Relaxed surfaces of TiS (P63/mmc)

Miller indices refer to the conventional cell with roughly a = 3.2 Å, c = 6.4 Å. A slab's termination, or an adsorbate's site, needn't be the most stable one. Unless it was free, the lattice is the bulk crystal's, which may come from another functional.

A (10-10) slab (12 S and 12 Ti atoms), relaxed in PBEsol:
24
Lattice="3.2065 0 0 0 6.4077 0 0 0 30.4359" pbc="T T F"
S 0 4.806 7.298
Ti 1.603 3.317 8.4
Ti 1.603 6.295 8.4
S 0 1.602 9.071
S 1.603 4.806 10.175
Ti 0 0.017 11.021
Ti 0 3.187 11.021
S 1.603 1.602 11.963
S 0 4.806 12.893
Ti 1.603 3.207 13.838
Ti 1.603 6.404 13.838
S 0 1.602 14.748
S 1.603 4.806 15.688
Ti 0 0.003 16.598
Ti 0 3.2 16.598
S 1.603 1.602 17.543
S 0 4.806 18.473
Ti 1.603 3.22 19.415
Ti 1.603 6.391 19.415
S 0 1.602 20.261
S 1.603 4.806 21.365
Ti 0 0.113 22.036
Ti 0 3.091 22.036
S 1.603 1.602 23.137

A (21-30) slab (20 S and 20 Ti atoms), relaxed in PBEsol:
40
Lattice="6.4077 0 0 0 8.4837 0 0 0 24.8459" pbc="T T F"
S 4.806 7.774 7.238
S 1.602 4.346 7.874
Ti 3.21 6.147 8.024
Ti 6.402 6.147 8.024
S 4.806 2.437 8.283
Ti 3.334 0.563 8.844
Ti 6.278 0.563 8.844
S 1.602 7.387 9.087
S 4.806 5.425 9.509
Ti 0.009 3.63 9.737
Ti 3.195 3.63 9.737
S 1.602 1.794 10.05
S 4.806 8.476 10.555
Ti 0.007 6.674 10.844
Ti 3.197 6.674 10.844
S 1.602 4.825 11.187
S 4.806 3.031 11.517
Ti 0.014 1.234 11.881
Ti 3.19 1.234 11.881
S 1.602 7.892 12.246
S 4.806 6.045 12.6
Ti 3.218 4.22 12.965
Ti 6.394 4.22 12.965
S 1.602 2.422 13.329
S 4.806 0.629 13.659
Ti 3.211 7.263 14.002
Ti 6.4 7.263 14.002
S 1.602 5.461 14.291
S 4.806 3.66 14.796
Ti 3.213 1.823 15.109
Ti 6.398 1.823 15.109
S 1.602 0.029 15.337
S 4.806 6.55 15.759
Ti 0.13 4.89 16.002
Ti 3.074 4.89 16.002
S 1.602 3.016 16.563
Ti 0.006 7.791 16.822
Ti 3.198 7.791 16.822
S 4.806 1.108 16.972
S 1.602 6.164 17.608

A (20-21) slab (32 S and 32 Ti atoms), relaxed in PBEsol:
64
Lattice="6.413 0 0 1.6033 13.1128 0 0 0 25.5558" pbc="T T F"
S 1.595 4.891 7.413
S 4.819 4.903 7.424
Ti 1.605 13.11 7.778
Ti 3.211 3.236 8.212
Ti 6.407 3.188 8.224
S 1.673 1.411 8.424
S 4.739 1.407 8.422
S 1.604 11.024 8.698
S 4.809 11.129 8.702
Ti 3.189 6.118 8.818
Ti 6.431 6.109 8.825
Ti 3.282 9.447 9.547
Ti 6.338 9.447 9.543
S 4.811 7.621 9.834
S 1.603 7.666 9.835
Ti 3.148 12.515 9.978
Ti 6.471 12.514 9.978
S 3.206 4.304 10.263
S 6.414 4.283 10.257
Ti 1.631 2.519 10.695
Ti 4.782 2.517 10.69
S 3.206 0.742 11.259
S 6.413 0.797 11.309
Ti 1.595 5.707 11.404
Ti 4.818 5.691 11.423
S 3.199 10.605 11.542
S 6.421 10.604 11.541
Ti 1.605 8.836 12.047
Ti 4.808 8.833 12.028
S 3.205 7.065 12.659
S 6.414 7.073 12.659
Ti 1.603 11.943 12.752
Ti 4.81 11.93 12.804
S 1.605 3.695 12.897
S 4.809 3.688 12.897
Ti 3.205 1.925 13.509
Ti 6.415 1.928 13.528
S 1.611 0.156 14.014
S 4.802 0.157 14.015
Ti 6.404 5.07 14.132
Ti 3.215 5.054 14.152
S 4.809 9.964 14.246
S 1.604 10.018 14.297
Ti 3.179 8.241 14.86
Ti 6.441 8.243 14.866
S 1.604 6.457 15.293
S 4.809 6.478 15.299
Ti 3.265 11.358 15.578
Ti 6.355 11.359 15.578
S 3.207 3.094 15.721
S 6.412 3.14 15.722
Ti 1.528 1.313 16.009
Ti 4.885 1.313 16.013
Ti 1.621 4.643 16.738
Ti 4.792 4.652 16.731
S 1.604 12.745 16.853
S 4.809 12.849 16.857
S 3.137 9.349 17.132
S 6.484 9.353 17.134
Ti 1.598 7.525 17.343
Ti 4.816 7.572 17.332
Ti 4.808 10.763 17.778
S 3.215 5.869 18.143
S 6.404 5.858 18.132

A (10-12) slab (14 S and 14 Ti atoms), relaxed in PBEsol:
28
Lattice="3.2065 0 0 0 8.4796 0 0 0 27.9899" pbc="T T F"
S 1.603 0.655 7.269
S 1.603 4.298 7.823
Ti 0 2.348 7.869
Ti 1.603 6.7 7.902
S 0 7.334 9.472
Ti 0 4.931 9.636
Ti 1.603 0.716 9.724
S 0 2.5 10.179
S 1.603 5.448 11.51
Ti 1.603 3.012 11.942
Ti 0 7.244 11.921
S 1.603 0.597 12.234
S 0 3.626 13.656
Ti 0 1.204 13.995
Ti 1.603 5.444 13.995
S 0 7.263 14.333
S 1.603 1.812 15.756
Ti 1.603 7.876 16.048
Ti 0 3.644 16.069
S 1.603 5.44 16.479
S 0 8.388 17.81
Ti 1.603 1.693 18.266
Ti 0 5.958 18.354
S 0 3.554 18.518
Ti 0 0.061 20.121
Ti 1.603 4.188 20.088
S 1.603 6.591 20.167
S 1.603 1.754 20.721
